Relaxed point defects in CsAuCu2S2 (C2/m)

Each is one defect in a periodic cell, named by the atoms that it adds and removes. Nearby atoms may have rearranged, and its site needn't be the most stable one. Unless it was free, the lattice is the bulk crystal's, which may come from another functional.

One interstitial H atom (Au8Cs8Cu16HS16, charge +1), loosely relaxed in r2SCAN+rVV10:
49
Lattice="-9.9581 0 5.996 -9.8618 0 -6.1841 -0.0482 -10.607 6.09" pbc="T T T"
Cs -10.057 -0.053 -2.998
S -8.132 -2.677 -1.627
S -13.238 -0.033 -1.578
S -3.162 -0.025 -1.625
Au -9.822 -8.02 -0.183
Cu -12.312 -6.653 -0.15
Cu -7.383 -6.701 -0.179
Au -14.831 -5.293 -0.157
Cu -12.349 -3.987 -0.092
Cu -7.415 -4.031 -0.109
Au -9.903 -2.659 -0.085
Cu -7.416 -1.356 -0.08
Cu -2.497 -1.356 -0.059
Cu -12.451 -1.348 -0.06
Cu -17.431 -1.227 -0.099
Au -4.936 -0.014 -0.089
S -16.64 -5.306 1.334
S -11.572 -8.003 1.361
S -6.726 -5.402 1.41
S -6.71 -0.007 1.446
S -11.672 -2.655 1.46
S -1.804 -2.668 1.51
H -7.413 -9.322 1.558
Cs -14.807 -7.948 2.771
Cs -9.889 -5.299 2.941
Cs -5.002 -2.709 2.934
Cs -9.928 -0.013 2.878
Cs -14.86 -2.724 2.956
Cs -4.856 -7.882 3.061
S -18.041 -7.975 4.217
S -8.139 -7.981 4.404
S -13.087 -5.346 4.395
S -3.169 -5.288 4.525
S -8.153 -2.557 4.508
Cu -17.344 -9.329 5.722
Au -9.919 -7.984 5.943
Cu -12.393 -6.667 5.949
Au -14.885 -5.375 5.903
Au -15.019 -10.548 6.024
Cu -12.467 -9.31 6.003
Cu -7.45 -9.307 5.962
Cu -2.467 -9.318 6.008
Cu -7.441 -6.639 5.952
Cu -12.426 -4.014 5.958
Cu -7.461 -3.931 6.015
Au -9.961 -2.611 6.01
S -11.676 -7.979 7.497
S -16.772 -10.569 7.637
Cs -9.975 -5.289 8.998

One interstitial H atom (Au8Cs8Cu16HS16, charge -1), relaxed in r2SCAN+rVV10:
49
Lattice="-9.9581 0 5.996 -9.8618 0 -6.1841 -0.0482 -10.607 6.09" pbc="T T T"
Cs -10.011 -5.305 -3.055
Cs -9.841 -0.069 -3.102
S -3.204 -0.032 -1.664
S -8.102 -2.707 -1.62
Cu -17.343 -1.313 -0.194
Cu -12.408 -1.319 -0.228
Au -9.899 -8.024 -0.096
Au -9.899 -2.582 -0.096
Cu -7.411 -1.35 -0.08
Cu -2.472 -1.296 -0.064
Au -4.954 -0.022 -0.095
Cu -7.461 -6.617 -0.02
Au -4.996 -5.306 0.037
Cu -7.464 -3.997 -0.019
Cu -12.439 -6.519 0.26
Cu -12.443 -4.077 0.255
S -11.635 -8.2 1.438
S -16.78 -5.303 1.374
H -12.568 -5.295 1.431
S -11.638 -2.404 1.437
S -16.622 -0.001 1.368
S -1.778 -2.607 1.513
S -6.714 0 1.459
S -6.79 -5.306 1.56
Cs -14.858 -7.885 2.821
Cs -14.854 -2.721 2.824
Cs -10.045 -5.301 2.918
Cs -4.934 -7.906 3.043
Cs -4.935 -2.698 3.04
S -13.166 -10.572 4.33
S -8.196 -7.978 4.424
S -18.061 -7.906 4.376
S -8.194 -2.627 4.425
S -13.192 -5.308 4.492
S -3.227 -5.301 4.628
Au -14.914 -10.581 5.9
Cu -17.376 -9.262 5.919
Cu -12.434 -9.311 5.933
Cu -7.487 -9.295 5.99
Cu -2.542 -9.286 5.959
Au -9.977 -7.978 5.957
Cu -12.471 -6.651 6.009
Cu -7.542 -6.634 5.98
Au -5.12 -5.302 6.006
Cu -12.469 -3.961 6.004
Cu -7.54 -3.97 5.982
Au -9.976 -2.628 5.957
S -11.736 -8.005 7.512
Cs -9.937 -10.535 9.079
